Relaxed structures from a DFT study of the aqueous equilibrium [Al(H2O)6]³⁺ + C3H5O3⁻ ⇌ [Al(C3H5O3)(H2O)4]²⁺ + 2 H2O; ligand, in any protonation state: L-lactate

They can include metastable forms and fragments. Learned potentials proposed many of the starting structures.

A dissolved species (1 Al, 3 C, 13 H and 7 O atoms, charge +2, singlet), relaxed in B3LYP-D4 in a continuum of water:
24
pbc="F F F"
Al -0.125 0.602 -0.766
O -0.415 -0.998 0.217
C -0.387 -0.91 1.667
C 0.716 -1.778 2.247
C -0.198 0.582 1.965
O -0.063 1.339 0.92
O -0.178 0.986 3.123
H -1.376 -1.212 2.043
H 1.701 -1.458 1.876
H 0.702 -1.702 3.343
H 0.548 -2.829 1.969
O 0.139 2.286 -1.592
O -0.195 -0.285 -2.449
O -2.03 0.887 -0.922
O 1.782 0.241 -0.831
H -0.59 -1.891 -0.123
H 0.488 3.042 -1.088
H 0.456 2.362 -2.508
H 0.529 -0.862 -2.747
H -1.027 -0.618 -2.826
H -2.648 0.16 -0.732
H -2.399 1.397 -1.664
H 2.17 -0.316 -0.134
H 2.402 0.975 -0.986

A dissolved species (1 Al, 3 C, 15 H and 8 O atoms, charge +2, singlet), relaxed in B3LYP-D4 in a continuum of water:
27
pbc="F F F"
Al 0.749 0.82 -0.761
O -1.343 -0.28 2.057
C -1.118 -1.622 1.597
C -2.414 -2.335 1.237
C -0.144 -1.586 0.415
O -0.331 -0.609 -0.423
O 0.774 -2.403 0.311
H -0.607 -2.143 2.419
H -2.934 -1.801 0.426
H -2.201 -3.361 0.903
H -3.072 -2.381 2.118
O 2.31 -0.302 -0.616
O 1.865 2.357 -1.001
O 0.858 0.545 -2.667
O -0.792 1.908 -1.14
O 0.708 1.231 1.122
H -2.09 0.105 1.569
H 2.106 -1.226 -0.335
H 3.095 -0.004 -0.126
H 2.406 2.721 -0.279
H 2.366 2.466 -1.827
H 1.354 -0.217 -3.013
H 0.063 0.652 -3.216
H -0.729 2.877 -1.088
H -1.649 1.651 -0.758
H 0.813 2.136 1.458
H -0.044 0.8 1.618

A dissolved species (1 Al, 3 C, 13 H and 7 O atoms, charge +2, singlet), relaxed in B3LYP-D4 in a continuum of water:
24
pbc="F F F"
Al -0.362 -0.863 0.266
O 0.805 0.637 0.392
C 0.257 1.941 0.064
C 0.949 2.54 -1.148
C -1.237 1.691 -0.163
O -1.601 0.447 -0.1
O -1.997 2.627 -0.39
H 0.369 2.586 0.949
H 0.521 3.53 -1.36
H 0.821 1.895 -2.03
H 2.023 2.663 -0.941
O 1.028 -2.114 0.633
O -0.696 -0.779 2.167
O -1.668 -2.23 0.15
O 0.049 -1.089 -1.613
H -1.024 -1.555 2.654
H 0.688 -0.489 -2.036
H -1.419 -3.164 0.049
H 1.751 -2.283 0.004
H 1.366 -2.267 1.532
H 0.176 -1.971 -2.002
H 1.768 0.635 0.524
H -2.489 -2.083 -0.353
H -0.08 -0.305 2.751

A dissolved species (1 Al, 3 C, 13 H and 7 O atoms, charge +2, singlet), relaxed in B3LYP-D4 in a continuum of water:
24
pbc="F F F"
Al -0.127 0.646 -0.715
O -0.423 -0.996 0.205
C -0.423 -0.959 1.656
C 0.722 -1.778 2.227
C -0.328 0.529 2.009
O -0.183 1.324 0.995
O -0.383 0.895 3.179
H -1.397 -1.335 2.004
H 0.688 -1.74 3.325
H 0.623 -2.827 1.912
H 1.692 -1.386 1.883
O 0.115 2.369 -1.464
O -0.077 -0.19 -2.428
O -2.029 0.869 -0.965
O 1.79 0.404 -0.633
H -0.461 -1.893 -0.168
H 0.466 3.099 -0.924
H 0.437 2.49 -2.374
H 0.669 -0.75 -2.704
H -0.881 -0.525 -2.861
H -2.628 0.114 -0.837
H -2.38 1.398 -1.703
H 2.149 -0.412 -0.244
H 2.368 0.655 -1.374

A dissolved species with 12 outer waters (1 Al, 3 C, 37 H and 19 O atoms, charge +2, singlet), relaxed in B3LYP-D4 in a continuum of water:
60
pbc="F F F"
Al 0.119 0.139 0.541
O -0.419 -1.393 1.591
C -0.222 -1.268 3.014
C 0.617 -2.42 3.547
C 0.423 0.1 3.257
O 0.66 0.79 2.202
O 0.683 0.488 4.404
H -1.21 -1.253 3.499
H 0.747 -2.322 4.634
H 0.11 -3.373 3.339
H 1.608 -2.43 3.068
O 0.773 1.724 -0.218
O -0.471 -0.609 -1.098
O -1.63 0.883 0.797
O 1.816 -0.745 0.257
H -1.33 -1.811 1.389
H 0.896 2.544 0.332
H 0.92 1.904 -1.186
H 0.228 -0.907 -1.753
H -1.163 -0.112 -1.625
H -2.44 0.5 0.373
H -1.746 1.875 0.885
H 1.765 -1.716 0.033
H 2.404 -0.338 -0.429
O -1.145 -3.471 -1.017
H -1.089 -2.519 -1.231
H -1.412 -3.908 -1.84
O -0.084 0.292 -4.369
H -0.026 0.269 -5.336
H 0.364 -0.519 -4.048
O 1.352 -1.537 -2.814
H 2.137 -0.981 -2.606
H 1.517 -2.371 -2.334
O 3.198 0.257 -1.853
H 2.745 1.046 -2.23
H 4.149 0.38 -1.991
O -2.207 0.614 -2.681
H -1.587 0.527 -3.446
H -2.261 1.567 -2.508
O 0.894 3.813 1.436
H 1.128 3.599 2.379
H 1.331 4.651 1.226
O -3.716 -0.293 -0.44
H -3.441 -0.144 -1.366
H -4.609 0.077 -0.362
O -1.828 3.49 1.162
H -0.876 3.737 1.255
H -2.148 3.988 0.394
O 1.338 2.057 -2.788
H 0.818 1.524 -3.437
H 1.416 2.948 -3.16
O -2.693 -2.449 1.024
H -2.355 -3.047 0.323
H -3.163 -1.743 0.527
O 1.582 -3.296 -0.563
H 0.632 -3.548 -0.63
H 2.037 -4.045 -0.15
O 1.378 3.203 4.056
H 2.294 3.334 4.346
H 1.191 2.247 4.219

A dissolved species with 12 outer waters (1 Al, 3 C, 39 H and 20 O atoms, charge +2, singlet), relaxed in B3LYP-D4 in a continuum of water:
63
pbc="F F F"
Al 0.578 -0.188 0.535
O -1.692 -0.855 3.144
C -1.294 -2.221 3.184
C -2.492 -3.157 3.346
C -0.442 -2.619 1.969
O -0.298 -1.772 1.007
O 0.048 -3.757 1.943
H -0.632 -2.319 4.059
H -3.154 -3.095 2.469
H -2.156 -4.196 3.461
H -3.061 -2.871 4.243
O 2.258 -1.039 0.876
O 1.534 1.435 0.13
O 0.698 -0.667 -1.298
O -1.069 0.692 0.113
O 0.474 0.407 2.377
H -2.352 -0.728 2.422
H 2.336 -2.019 0.728
H 3.074 -0.605 0.505
H 1.433 2.174 0.78
H 1.372 1.823 -0.791
H 1.274 -1.426 -1.593
H -0.114 -0.69 -1.873
H -1.157 1.678 0.231
H -1.928 0.294 0.421
H 0.518 1.384 2.522
H -0.373 0.066 2.788
O -2.492 -2.414 -0.796
H -2.273 -1.926 -1.621
H -1.655 -2.378 -0.296
O -1.368 -1.061 -2.943
H -1.688 -0.413 -3.588
H -0.937 -1.793 -3.458
O -3.302 -0.513 0.94
H -4.177 -0.113 0.825
H -3.225 -1.251 0.279
O -0.544 4.552 -1.805
H -1.195 4.782 -2.486
H -0.028 5.381 -1.627
O 0.968 6.721 -1.193
H 0.476 7.451 -0.783
H 1.413 7.126 -1.955
O 2.062 -2.793 -2.127
H 2.952 -2.645 -2.484
H 2.188 -3.262 -1.265
O -0.027 -3.191 -3.922
H 0.329 -3.185 -4.824
H 0.76 -3.137 -3.333
O 1.129 2.432 -2.249
H 0.661 1.771 -2.782
H 0.503 3.193 -2.164
O -1.367 3.332 0.457
H -2.261 3.606 0.711
H -1.145 3.832 -0.372
O 0.74 3.074 2.113
H 1.1 3.829 2.601
H -0.07 3.379 1.635
O 2.262 -3.688 0.421
H 1.43 -3.859 0.939
H 2.946 -4.263 0.795
O 4.271 0.41 -0.102
H 3.618 1.12 -0.244
H 4.566 0.161 -0.992
